Relaxed structures: P-3m1 TiSe2(0001) on Cmcm ZrGe2(001)

14 cells of TiSe2(0001) on 5 of ZrGe2(001), with [01-10] along [510]; the film is strained by −0.6% and −4.9% in the plane and +2.1% along its normal. The learned potential PET-MAD placed the film on the substrate, for up to three pairs of terminations. DFT then relaxed up to 6 Å on each side of the interface, with the rest of the substrate held and the rest of the film rigid, and the same atoms of each slab alone.

The interface (70 Ge, 56 Se, 28 Ti and 35 Zr atoms), relaxed in r2SCAN+rVV10:
189
Lattice="-9.525 -7.5654 0 9.525 -7.5654 0 0 0 38.4" pbc="T T F"
Ge -7.614 -8.095 7.538
Ge -3.804 -8.095 7.538
Ge 0.006 -8.095 7.538
Ge 3.816 -8.095 7.538
Ge 7.626 -8.095 7.538
Ge -1.898 -11.398 7.691
Ge 1.912 -11.398 7.691
Ge -3.803 -3.833 7.691
Ge 0.007 -3.833 7.691
Ge 3.817 -3.833 7.691
Zr 0.001 -13.58 7.814
Zr -5.714 -6.014 7.814
Zr -1.904 -6.014 7.814
Zr 1.906 -6.014 7.814
Zr 5.716 -6.014 7.814
Ge -3.805 -11.332 9.462
Ge 0.004 -11.332 9.462
Ge 3.814 -11.332 9.462
Zr -5.713 -9.134 9.487
Zr -1.903 -9.134 9.487
Zr 1.907 -9.134 9.487
Zr 5.717 -9.134 9.487
Ge -1.9 -3.766 9.462
Ge 1.909 -3.766 9.462
Zr 0.002 -1.569 9.487
Ge -7.62 -6.707 9.632
Ge -3.81 -6.707 9.632
Ge 0 -6.707 9.632
Ge 3.81 -6.707 9.632
Ge 7.62 -6.707 9.632
Ge -1.902 -11.328 11.441
Ge 1.908 -11.328 11.441
Ge -7.619 -8.47 11.446
Ge -3.809 -8.47 11.446
Ge 0.001 -8.47 11.446
Ge 3.811 -8.47 11.446
Ge 7.621 -8.47 11.446
Ge -3.807 -3.763 11.441
Ge 0.003 -3.763 11.441
Ge 3.813 -3.763 11.441
Zr 0 -13.499 11.492
Zr -5.715 -5.934 11.492
Zr -1.905 -5.934 11.492
Zr 1.904 -5.934 11.492
Zr 5.714 -5.934 11.492
Ge -3.81 -11.343 13.33
Ge 0 -11.343 13.33
Ge 3.81 -11.343 13.33
Zr -5.715 -9.165 13.33
Zr -1.905 -9.165 13.33
Zr 1.905 -9.165 13.33
Zr 5.715 -9.165 13.33
Ge -7.62 -6.692 13.33
Ge -3.81 -6.692 13.33
Ge 0 -6.692 13.33
Ge 3.81 -6.692 13.33
Ge 7.62 -6.692 13.33
Ge -1.905 -3.778 13.33
Ge 1.905 -3.778 13.33
Zr 0 -1.599 13.33
Zr -0.006 -13.531 15.194
Ge -1.897 -11.351 15.249
Ge 1.904 -11.337 15.246
Ge -3.792 -8.452 15.238
Ge -7.606 -8.445 15.221
Ge 7.614 -8.423 15.234
Zr -5.714 -5.96 15.18
Zr -1.903 -5.96 15.171
Zr 1.91 -5.968 15.18
Zr 5.713 -5.97 15.19
Ge -3.823 -3.768 15.234
Ge -0.006 -3.779 15.221
Ge 3.822 -3.789 15.232
Ge 0 -8.44 15.258
Ge 3.8 -8.417 15.259
Ge -7.613 -6.684 17.034
Ge -3.802 -6.668 17.018
Ge -0.004 -6.634 17.034
Ge 7.596 -6.659 17.085
Ge 3.804 -6.621 17.084
Ge 1.888 -3.765 17.141
Zr 0.02 -1.565 17.126
Ge -3.818 -11.358 17.221
Ge 0.006 -11.354 17.235
Ge 3.812 -11.321 17.211
Zr -1.899 -9.159 17.219
Zr -5.689 -9.147 17.157
Zr 1.892 -9.139 17.233
Zr 5.713 -9.125 17.179
Ge -1.913 -3.746 17.155
Zr -5.7 -6.108 18.908
Zr -1.94 -6.021 18.908
Ge -0.036 -3.794 18.925
Ge 3.757 -3.837 18.929
Zr 0.041 -13.736 18.956
Ge -1.899 -11.495 18.988
Ge 1.916 -11.482 19.007
Ge -7.569 -8.232 19.043
Ge 7.647 -8.234 19.028
Zr 1.83 -5.988 18.966
Ge -3.815 -3.84 18.976
Ge -3.792 -8.16 19.086
Ge -0.032 -8.098 19.112
Ge 3.779 -8.129 19.084
Zr 5.693 -6.102 19.082
Se -5.689 -6.284 21.644
Se -2.239 -5.802 21.638
Se -0.909 -2.53 21.612
Se 2.507 -1.997 21.635
Se 0.397 -14.338 21.663
Se 5.185 -10.622 21.697
Se -3.603 -9.052 21.739
Se 6.5 -7.303 21.726
Se 1.203 -5.3 21.666
Se 4.611 -4.728 21.75
Se 1.798 -11.134 21.821
Se -0.198 -8.529 21.849
Se -1.567 -11.666 21.85
Se 3.164 -7.953 21.893
Ti 6.788 -9.384 23.213
Ti -5.486 -8.31 23.227
Ti -0.645 -4.492 23.217
Ti 0.642 -1.277 23.176
Ti 2.004 -13.138 23.312
Ti -2.075 -7.781 23.316
Ti -4.071 -5.033 23.252
Ti 2.748 -3.957 23.26
Ti -1.434 -13.679 23.361
Ti -3.408 -10.995 23.383
Ti -0.019 -10.472 23.446
Ti 3.39 -9.94 23.387
Ti 1.327 -7.258 23.416
Ti 4.701 -6.697 23.448
Se 0.864 -3.239 24.748
Se 3.619 -11.955 24.843
Se -5.296 -10.253 24.831
Se 8.36 -8.148 24.778
Se -7.323 -7.602 24.769
Se -3.931 -7.024 24.789
Se -0.526 -6.443 24.834
Se -2.507 -3.797 24.751
Se 0.198 -12.488 24.904
Se -1.882 -9.704 24.93
Se 5.007 -8.69 24.89
Se 2.887 -5.897 24.899
Se 6.312 -5.406 24.936
Se 1.567 -9.2 24.967
Se 0.371 -14.416 27.887
Se -1.671 -11.714 27.887
Se 1.731 -11.173 27.887
Se 5.133 -10.633 27.887
Se -3.712 -9.012 27.887
Se -0.31 -8.471 27.887
Se 3.092 -7.931 27.887
Se 6.494 -7.391 27.887
Se -5.753 -6.31 27.887
Se -2.351 -5.769 27.887
Se 1.051 -5.229 27.887
Se 4.453 -4.689 27.887
Se -0.99 -2.527 27.887
Se 2.412 -1.987 27.887
Ti -1.465 -13.687 29.444
Ti 1.937 -13.146 29.444
Ti -3.506 -10.985 29.444
Ti -0.105 -10.444 29.444
Ti 3.297 -9.904 29.444
Ti 6.699 -9.363 29.444
Ti -5.547 -8.283 29.444
Ti -2.146 -7.742 29.444
Ti 1.256 -7.202 29.444
Ti 4.658 -6.661 29.444
Ti -4.187 -5.04 29.444
Ti -0.785 -4.5 29.444
Ti 2.617 -3.96 29.444
Ti 0.576 -1.258 29.444
Se 0.104 -12.433 30.998
Se 3.506 -11.893 30.998
Se -5.338 -10.272 30.998
Se -1.937 -9.731 30.998
Se 1.465 -9.191 30.998
Se 4.867 -8.65 30.998
Se 8.269 -8.11 30.998
Se -7.38 -7.57 30.998
Se -3.978 -7.029 30.998
Se -0.576 -6.489 30.998
Se 2.826 -5.949 30.998
Se 6.228 -5.408 30.998
Se -2.617 -3.787 30.998
Se 0.785 -3.247 30.998

The strained slab of P-3m1 TiSe2(0001) alone (56 Se and 28 Ti atoms), relaxed in r2SCAN+rVV10:
84
Lattice="-9.525 -7.5654 0 9.525 -7.5654 0 0 0 22.4" pbc="T T F"
Se 0.456 -14.389 6.565
Se -1.585 -11.687 6.565
Se 1.816 -11.146 6.565
Se 5.218 -10.606 6.565
Se -7.028 -9.525 6.565
Se -3.627 -8.985 6.565
Se -0.225 -8.444 6.565
Se 3.177 -7.904 6.565
Se 6.579 -7.364 6.565
Se -5.667 -6.283 6.566
Se -2.266 -5.743 6.566
Se 1.136 -5.202 6.565
Se 4.538 -4.662 6.565
Se -0.905 -2.501 6.565
Ti -1.38 -13.669 8.13
Ti 2.022 -13.13 8.129
Ti -3.421 -10.967 8.128
Ti -0.019 -10.428 8.129
Ti 3.382 -9.886 8.128
Ti 6.784 -9.346 8.128
Ti -5.462 -8.265 8.13
Ti -2.06 -7.726 8.13
Ti 1.341 -7.185 8.129
Ti 4.744 -6.645 8.129
Ti -4.101 -5.023 8.13
Ti -0.7 -4.483 8.129
Ti 2.703 -3.943 8.129
Ti 0.662 -1.241 8.13
Se 0.188 -12.409 9.683
Se 3.59 -11.868 9.682
Se -5.255 -10.248 9.683
Se -1.853 -9.707 9.682
Se 1.549 -9.166 9.682
Se 4.95 -8.626 9.682
Se 8.352 -8.086 9.682
Se -7.296 -7.546 9.683
Se -3.894 -7.005 9.683
Se -0.492 -6.465 9.682
Se 2.909 -5.924 9.682
Se 6.311 -5.384 9.682
Se -2.534 -3.763 9.683
Se 0.868 -3.222 9.682
Se 0.411 -14.394 12.677
Se -1.63 -11.692 12.677
Se 1.771 -11.151 12.677
Se 5.173 -10.611 12.677
Se -3.672 -8.99 12.677
Se -0.27 -8.449 12.677
Se 3.132 -7.909 12.677
Se 6.534 -7.368 12.677
Se -5.713 -6.288 12.677
Se -2.311 -5.747 12.677
Se 1.091 -5.207 12.677
Se 4.493 -4.667 12.677
Se -0.95 -2.505 12.677
Se 2.452 -1.965 12.677
Ti -1.425 -13.664 14.233
Ti 1.977 -13.124 14.233
Ti -3.466 -10.962 14.233
Ti -0.064 -10.422 14.233
Ti 3.337 -9.882 14.233
Ti 6.739 -9.341 14.233
Ti -5.507 -8.26 14.233
Ti -2.106 -7.72 14.233
Ti 1.296 -7.18 14.233
Ti 4.698 -6.639 14.233
Ti -4.147 -5.018 14.233
Ti -0.745 -4.478 14.233
Ti 2.657 -3.937 14.233
Ti 0.616 -1.235 14.233
Se 0.144 -12.411 15.788
Se 3.546 -11.871 15.788
Se -5.298 -10.25 15.788
Se -1.897 -9.709 15.788
Se 1.505 -9.169 15.788
Se 4.907 -8.628 15.788
Se 8.309 -8.088 15.788
Se -7.339 -7.548 15.788
Se -3.938 -7.007 15.788
Se -0.536 -6.467 15.788
Se 2.866 -5.926 15.788
Se 6.268 -5.386 15.788
Se -2.577 -3.765 15.788
Se 0.825 -3.224 15.788
